Relaxed surfaces of PtSnSe (R3)

Miller indices refer to the conventional cell with roughly a = 8.9 Å, c = 10.9 Å. A slab's termination, or an adsorbate's site, needn't be the most stable one. Unless it was free, the lattice is the bulk crystal's, which may come from another functional.

A (10-11) slab (8 Pt, 8 Se and 8 Sn atoms), relaxed in r2SCAN+rVV10 with the first 12 atoms held:
24
Lattice="6.2913 0 0 0.0072 6.2913 0 0 0 25.2514" pbc="T T F"
Sn 0.774 0.756 10.284
Sn 3.924 2.37 10.29
Pt 0.029 3.163 11.054
Pt 3.165 6.266 11.084
Se 2.398 3.898 11.82
Se 5.541 5.509 11.82
Se 2.396 0.755 13.431
Sn 5.541 2.361 13.439
Pt 3.135 3.13 14.187
Pt 0.047 6.252 14.176
Se 0.79 3.895 14.97
Sn 3.939 5.513 14.968
Se 2.155 0.834 7.13
Sn 5.212 2.296 7.179
Pt 6.215 0.023 7.95
Pt 2.907 3.123 8.029
Se 0.621 3.935 8.531
Sn 3.784 5.554 8.593
Sn 0.653 0.783 16.66
Sn 3.831 2.42 16.695
Pt 6.252 3.312 17.199
Pt 3.071 6.228 17.29
Se 2.209 3.997 18.121
Se 5.339 5.518 18.12

A (2-1-13) slab (16 Pt, 16 Se and 16 Sn atoms), relaxed in r2SCAN+rVV10 with the first 22 atoms held:
48
Lattice="6.2913 0 0 -0.0072 14.0742 0 0 0 27.2991" pbc="T T F"
Se 5.509 4.563 11.319
Se 0.757 1.024 11.351
Pt 3.133 0.027 11.698
Pt 6.262 7.018 11.722
Sn 5.51 13.036 12.038
Sn 0.75 9.509 12.073
Se 3.893 7.373 12.722
Sn 2.36 3.836 12.764
Pt 6.252 2.798 13.07
Pt 3.156 9.834 13.096
Se 3.896 1.776 13.447
Sn 2.36 12.318 13.483
Se 5.501 10.191 14.131
Se 0.75 6.652 14.163
Pt 3.126 5.655 14.51
Pt 6.255 12.646 14.535
Sn 0.75 1.063 14.886
Sn 5.51 4.59 14.85
Se 3.886 13.001 15.534
Sn 2.353 9.464 15.577
Pt 3.156 1.388 15.908
Pt 6.245 8.426 15.883
Se 3.882 4.304 7.708
Pt 6.075 5.361 7.803
Sn 2.185 6.242 7.783
Se 0.754 9.48 8.512
Pt 3.008 8.386 9.026
Sn 5.463 7.452 9.237
Sn 0.673 3.337 9.361
Sn 2.178 12.364 10.017
Se 4.001 1.783 10.077
Pt 3.075 4.126 10.212
Pt 6.207 11.143 10.279
Se 3.821 10.261 10.483
Sn 2.32 6.551 10.822
Se 3.897 7.408 16.207
Sn 2.37 3.847 16.421
Se 5.451 1.837 16.962
Se 0.836 12.345 16.983
Pt 3.101 11.283 17.237
Pt 6.159 4.253 17.309
Sn 5.525 10.334 17.534
Sn 0.727 6.704 17.812
Se 3.929 4.633 18.452
Pt 3.269 7.096 18.596
Sn 2.456 9.509 19.054
Se 5.354 7.437 19.915
Pt 0.033 9.601 19.879

A (11-20) slab (12 Pt, 12 Se and 12 Sn atoms), relaxed in r2SCAN+rVV10 with the first 14 atoms held:
36
Lattice="6.2913 0 0 -0.0145 8.8921 0 0 0 27.582" pbc="T T F"
Se 3.903 4.445 11.54
Se 0.765 2.219 11.591
Pt 3.14 2.233 12.647
Sn 0.757 5.585 12.671
Pt 3.163 6.658 12.686
Se 5.509 7.752 12.674
Sn 2.374 0.002 13.821
Sn 5.525 2.22 13.765
Sn 2.374 3.363 14.902
Pt 6.27 4.465 14.924
Se 3.901 5.526 14.902
Pt 6.252 8.857 14.902
Se 0.757 6.665 16.042
Se 3.896 8.891 15.991
Se 0.895 7.553 7.12
Se 5.517 3.244 8.124
Pt 3.031 6.876 8.276
Sn 0.938 1.158 8.409
Pt 3.286 2.281 8.471
Sn 2.345 4.535 9.219
Sn 5.531 6.724 9.187
Se 3.968 1.012 10.434
Pt 6.283 4.438 10.381
Pt 6.269 0.01 10.542
Sn 2.337 7.85 10.559
Pt 3.091 6.651 17.044
Sn 0.791 1.199 17.058
Se 5.524 3.331 17.128
Pt 3.206 2.205 17.184
Sn 5.388 6.687 18.237
Sn 2.39 4.447 18.439
Sn 2.266 8.004 19.112
Pt 6.163 0.057 19.22
Pt 6.15 4.472 19.21
Se 3.983 1.108 19.51
Se 4.049 4.897 20.466

A (11-23) slab (16 Pt, 16 Se and 16 Sn atoms), relaxed in r2SCAN+rVV10 with the first 20 atoms held:
48
Lattice="6.2913 0 0 0.0072 14.0742 0 0 0 27.2913" pbc="T T F"
Pt 3.135 5.628 11.69
Pt 0.036 12.686 11.715
Se 0.79 5.962 12.732
Se 2.405 13.001 12.728
Sn 0.781 2.431 12.763
Se 2.403 9.469 12.764
Pt 3.165 1.374 13.128
Pt 0.047 8.426 13.076
Se 5.541 0.368 13.449
Sn 3.932 3.871 13.488
Sn 3.939 7.411 13.454
Sn 5.549 10.903 13.489
Pt 0.036 4.24 14.527
Pt 3.143 11.256 14.502
Se 2.405 4.555 15.54
Se 0.797 11.59 15.544
Se 2.403 1.023 15.577
Sn 0.788 8.058 15.575
Pt 3.173 7.002 15.941
Pt 0.054 14.053 15.888
Se 2.242 12.411 7.101
Pt 0.055 11.479 7.628
Sn 5.361 13.928 7.762
Sn 3.958 10.646 8.07
Pt 3.061 13.944 9.005
Se 0.712 0.415 9.831
Se 2.343 3.858 9.899
Se 2.333 7.346 9.949
Sn 0.754 10.73 10.05
Pt 0.068 2.818 10.3
Pt 3.171 9.719 10.335
Sn 3.901 1.824 10.6
Se 5.496 8.641 10.617
Sn 5.487 5.239 10.729
Sn 3.968 12.268 10.764
Sn 3.981 13.033 16.194
Se 5.489 6.018 16.288
Sn 5.514 2.518 16.432
Sn 3.942 9.499 16.426
Pt 2.952 2.634 17.272
Pt 0.09 10.03 17.281
Se 2.35 10.228 18.431
Sn 0.85 13.513 18.35
Pt 3.256 12.591 18.663
Pt 0.324 1.961 18.792
Sn 4.117 1.025 19.058
Se 5.484 11.572 19.128
Se 2.365 3.046 19.628
